Relaxed surfaces of Sc4PSe3 (Cmmm)

Miller indices refer to the conventional cell with roughly a = 7.7 Å, b = 10.9 Å, c = 3.8 Å. A slab's termination, or an adsorbate's site, needn't be the most stable one. Unless it was free, the lattice is the bulk crystal's, which may come from another functional.

A (201) slab (3 P, 12 Sc and 9 Se atoms), relaxed in RPBE:
24
Lattice="7.7806 0 0 -0.0192 7.7806 0 0 0 20.6539" pbc="T T F"
Se 0.963 0.965 7.415
Se 4.865 0.972 7.383
Se 0.96 4.868 7.383
P 4.855 4.867 7.517
Sc 6.702 3.018 7.748
Sc 3.001 6.71 7.748
Sc 6.693 6.709 7.745
Sc 2.987 2.994 7.832
Sc 4.76 1.105 10.327
P 2.926 2.934 10.327
Se 6.817 2.934 10.327
Sc 1.093 4.762 10.327
Sc 4.756 4.768 10.28
Se 2.917 6.824 10.327
Se 6.807 6.824 10.327
Sc 1.097 1.1 10.374
Sc 2.866 2.873 12.822
Sc 6.931 2.85 12.905
Sc 2.833 6.938 12.905
Sc 6.922 6.939 12.909
P 0.998 1.001 13.137
Se 4.89 4.902 13.239
Se 4.893 1 13.271
Se 0.988 4.896 13.271

A (201) slab with N added as an adsorbate (1 N, 3 P, 12 Sc and 9 Se atoms), relaxed in RPBE with the first 15 atoms held:
25
Lattice="7.7806 0 0 -0.0192 7.7806 0 0 0 20.6539" pbc="T T F"
Se 4.865 0.972 6.133
Se 0.96 4.868 6.133
Se 0.963 0.965 6.165
P 4.855 4.867 6.267
Sc 6.702 3.018 6.498
Sc 3.001 6.71 6.498
Sc 6.693 6.709 6.495
Sc 2.987 2.994 6.582
Sc 4.756 4.768 9.03
Sc 4.76 1.105 9.077
P 2.926 2.934 9.077
Se 6.817 2.934 9.077
Sc 1.093 4.762 9.077
Se 2.917 6.824 9.077
Se 6.807 6.824 9.077
Sc 1.101 1.101 9.104
Sc 2.965 2.975 11.555
Sc 2.947 6.782 11.637
P 1.284 0.978 11.842
Sc 7.013 2.655 11.805
Sc 6.992 7.107 11.807
Se 4.78 0.985 11.891
Se 0.984 4.88 12.03
Se 4.975 4.885 11.974
N 7.597 0.989 12.808

A (010) slab (3 P, 12 Sc and 9 Se atoms), relaxed in r2SCAN with the first 8 atoms held:
24
Lattice="3.8117 0 0 0 7.7324 0 0 0 28.658" pbc="T T F"
P 1.906 0 12.89
Sc 0 1.763 12.89
Se 1.906 3.866 12.89
Sc 0 5.97 12.89
Sc 1.906 0 15.45
Se 0 1.933 15.609
Se 0 5.799 15.609
Sc 1.906 3.866 15.768
Se 1.906 0 7.375
P 1.906 3.866 7.376
Sc 0 2.091 7.611
Sc 0 5.641 7.611
Sc 1.906 3.866 10.055
Se 0 1.935 10.214
Se 0 5.797 10.214
Sc 1.906 0 10.264
Se 1.906 0 18.226
P 1.906 3.866 18.293
Sc 0 2.115 18.396
Sc 0 5.617 18.396
Sc 1.906 0 20.802
Sc 1.906 3.866 20.773
Se 0 1.915 21.237
Se 0 5.818 21.237

A (201) slab (4 P, 16 Sc and 12 Se atoms), relaxed in r2SCAN:
32
Lattice="7.6855 0 0 -0.0146 7.6855 0 0 0 23.2826" pbc="T T F"
Se 4.804 0.949 7.371
Se 0.94 4.806 7.371
Se 0.946 0.948 7.464
P 4.801 4.81 7.463
Sc 2.958 2.964 7.82
Sc 6.609 2.978 7.758
Sc 2.965 6.615 7.758
Sc 6.616 6.628 7.764
Sc 4.703 4.712 10.138
Sc 4.711 1.101 10.166
Sc 1.092 4.713 10.166
P 2.884 2.89 10.331
Sc 1.065 1.067 10.364
Se 6.74 2.905 10.364
Se 2.892 6.746 10.364
Se 6.727 6.74 10.353
Se 4.835 0.992 12.919
Sc 2.825 2.83 12.918
Se 0.983 4.837 12.919
Se 4.834 4.843 12.93
P 1.005 1.007 12.952
Sc 6.865 2.796 13.117
Sc 2.783 6.87 13.117
Sc 6.857 6.87 13.144
Sc 0.932 0.933 15.463
Sc 4.966 0.919 15.525
Sc 0.91 4.968 15.525
Sc 4.945 4.954 15.519
Se 2.944 2.949 15.819
P 6.76 6.773 15.819
Se 6.771 2.948 15.912
Se 2.936 6.777 15.912
